Relaxed crystal structures

NiMnTi2N4 (P4/mmm), relaxed in r2SCAN:
{"group": "P4/mmm", "cell": {"a": 2.962, "c": 8.474}, "sites": [["Ni", "1a", 0, 0, 0], ["Mn", "1b", 0, 0, 0.5], ["Ti", "2h", 0.5, 0.5, 0.2348], ["N", "1c", 0.5, 0.5, 0], ["N", "1d", 0.5, 0.5, 0.5], ["N", "2g", 0, 0, 0.2502]]}

NiMnTi2N4 (I-4m2), relaxed in r2SCAN:
{"group": "I-4m2", "cell": {"a": 4.177, "c": 8.566}, "sites": [["Ni", "2a", 0, 0, 0], ["Mn", "2c", 0, 0.5, 0.25], ["Ti", "2b", 0, 0, 0.5], ["Ti", "2d", 0, 0.5, 0.75], ["N", "4e", 0, 0, 0.2547], ["N", "4f", 0, 0.5, 0.5062]]}

NiMnTi2N4 (P2/c), relaxed in r2SCAN:
{"group": "P2/c", "cell": {"a": 10.548, "b": 5.909, "c": 5.36, "beta": 93.42}, "sites": [["Ni", "2e", 0, 0.1043, 0.25], ["Ni", "2e", 0, 0.695, 0.25], ["Mn", "2f", 0.5, 0.1304, 0.25], ["Mn", "2f", 0.5, 0.6312, 0.25], ["Ti", "4g", 0.2575, 0.1241, 0.9458], ["Ti", "4g", 0.2592, 0.3775, 0.4476], ["N", "4g", 0.1715, 0.3749, 0.7614], ["N", "4g", 0.1742, 0.1265, 0.263], ["N", "4g", 0.3841, 0.3781, 0.1155], ["N", "4g", 0.3847, 0.1223, 0.6151]]}

NiMnTi2N4 (Pc), relaxed in r2SCAN:
{"group": "Pc", "cell": {"a": 9.897, "b": 3.019, "c": 5.237, "beta": 100.18}, "sites": [["Ni", "2a", 0, 0.2383, 0], ["Mn", "2a", 0.5002, 0.2146, 0.4906], ["Ti", "2a", 0.2397, 0.2734, 0.739], ["Ti", "2a", 0.7594, 0.2647, 0.2329], ["N", "2a", 0.126, 0.2572, 0.3737], ["N", "2a", 0.3579, 0.2623, 0.1169], ["N", "2a", 0.64, 0.2608, 0.8783], ["N", "2a", 0.8726, 0.2521, 0.622]]}

NiMnTi2N4 (P3m1), relaxed in r2SCAN:
{"group": "P3m1", "cell": {"a": 3.035, "c": 10.405}, "sites": [["Ti", "1a", 0, 0, 0], ["N", "1b", "1/3", "2/3", 0.0903], ["Mn", "1b", "1/3", "2/3", 0.2787], ["N", "1c", "2/3", "1/3", 0.3827], ["Ti", "1a", 0, 0, 0.5106], ["N", "1b", "1/3", "2/3", 0.5985], ["Ni", "1b", "1/3", "2/3", 0.7803], ["N", "1c", "2/3", "1/3", 0.8758]]}

NiMnTi2N4 (P21/m), relaxed in r2SCAN:
{"group": "P2_1/m", "cell": {"a": 6.192, "b": 4.064, "c": 6.854, "beta": 91.23}, "sites": [["Ni", "2e", 0.1227, 0.25, 0.4205], ["Mn", "2e", 0.5931, 0.25, 0.1156], ["Ti", "2e", 0.0729, 0.25, 0.8599], ["Ti", "2e", 0.5834, 0.25, 0.6281], ["N", "2e", 0.4015, 0.25, 0.8709], ["N", "2e", 0.436, 0.25, 0.3709], ["N", "2e", 0.8959, 0.25, 0.6168], ["N", "2e", 0.9166, 0.25, 0.1066]]}

NiMnTi2N4 (Pmmn), relaxed in r2SCAN:
{"group": "Pmmn", "origin": 2, "cell": {"a": 3.745, "b": 4.014, "c": 11.573}, "sites": [["Ni", "2a", 0.25, 0.25, 0.2401], ["Mn", "2b", 0.25, 0.75, 0.5387], ["Ti", "2a", 0.25, 0.25, 0.715], ["Ti", "2b", 0.25, 0.75, 0.0491], ["N", "2a", 0.25, 0.25, 0.0031], ["N", "2a", 0.25, 0.25, 0.5475], ["N", "2b", 0.25, 0.75, 0.2162], ["N", "2b", 0.25, 0.75, 0.7158]]}

NiMnTi2N4 (P4/mmm), relaxed in r2SCAN:
{"group": "P4/mmm", "cell": {"a": 4.204, "c": 4.169}, "sites": [["Ni", "1a", 0, 0, 0], ["Mn", "1c", 0.5, 0.5, 0], ["Ti", "2e", 0, 0.5, 0.5], ["N", "2f", 0, 0.5, 0], ["N", "1b", 0, 0, 0.5], ["N", "1d", 0.5, 0.5, 0.5]]}

NiMnTi2N4 (Cmmm), relaxed in r2SCAN:
{"group": "Cmmm", "cell": {"a": 8.225, "b": 6.006, "c": 3.002}, "sites": [["Ni", "2a", 0, 0, 0], ["Mn", "2b", 0.5, 0, 0], ["Ti", "4f", 0.25, 0.25, 0.5], ["N", "4g", 0.2548, 0, 0], ["N", "4j", 0, 0.255, 0.5]]}

NiMnTi2N4 (P4/mmm), relaxed in r2SCAN:
{"group": "P4/mmm", "cell": {"a": 4.172, "c": 8.518}, "sites": [["Mn", "2f", 0, 0.5, 0], ["Ti", "2e", 0, 0.5, 0.5], ["Ni", "2g", 0, 0, 0.245], ["Ti", "2h", 0.5, 0.5, 0.2539], ["N", "1a", 0, 0, 0], ["N", "1c", 0.5, 0.5, 0], ["N", "1b", 0, 0, 0.5], ["N", "1d", 0.5, 0.5, 0.5], ["N", "4i", 0, 0.5, 0.2504]]}

NiMnTi2N4 (Pmmn), relaxed in r2SCAN:
{"group": "Pmmn", "origin": 2, "cell": {"a": 3.523, "b": 4.109, "c": 11.806}, "sites": [["Ni", "2a", 0.25, 0.25, 0.216], ["Ti", "2b", 0.25, 0.75, 0.5437], ["Ti", "2a", 0.25, 0.25, 0.7202], ["Mn", "2b", 0.25, 0.75, 0.0359], ["N", "2a", 0.25, 0.25, 0.0395], ["N", "2a", 0.25, 0.25, 0.5446], ["N", "2b", 0.25, 0.75, 0.208], ["N", "2b", 0.25, 0.75, 0.7052]]}

NiMnTi2N4 (Pmm2), relaxed in r2SCAN:
{"group": "Pmm2", "cell": {"a": 3.466, "b": 4.073, "c": 6.089}, "sites": [["Ni", "1a", 0, 0, 0], ["Mn", "1c", 0.5, 0, 0.4999], ["Ti", "1b", 0, 0.5, 0.3185], ["Ti", "1d", 0.5, 0.5, 0.8375], ["N", "1a", 0, 0, 0.3336], ["N", "1c", 0.5, 0, 0.8169], ["N", "1b", 0, 0.5, -0.0025], ["N", "1d", 0.5, 0.5, 0.4931]]}

NiMnTi2N4 (P4/mmm), relaxed in r2SCAN:
{"group": "P4/mmm", "cell": {"a": 2.969, "c": 16.824}, "sites": [["Ti", "1c", 0.5, 0.5, 0], ["N", "1a", 0, 0, 0], ["Ni", "2g", 0, 0, 0.1235], ["N", "2h", 0.5, 0.5, 0.1242], ["Ti", "2h", 0.5, 0.5, 0.2413], ["N", "2g", 0, 0, 0.2514], ["Mn", "2g", 0, 0, 0.3752], ["N", "2h", 0.5, 0.5, 0.3743], ["Ti", "1d", 0.5, 0.5, 0.5], ["N", "1b", 0, 0, 0.5]]}
